Relaxed crystal structures

Pd2Se3 (P21/m), no spin, relaxed in r2SCAN+rVV10:
{"group": "P2_1/m", "cell": {"a": 5.899, "b": 5.999, "c": 6.705, "beta": 92.87}, "sites": [["Pd", "2a", 0, 0, 0], ["Pd", "2b", 0.5, 0, 0], ["Se", "2e", 0.262, 0.25, 0.2046], ["Se", "4f", 0.2338, 0.0517, 0.7129]]}
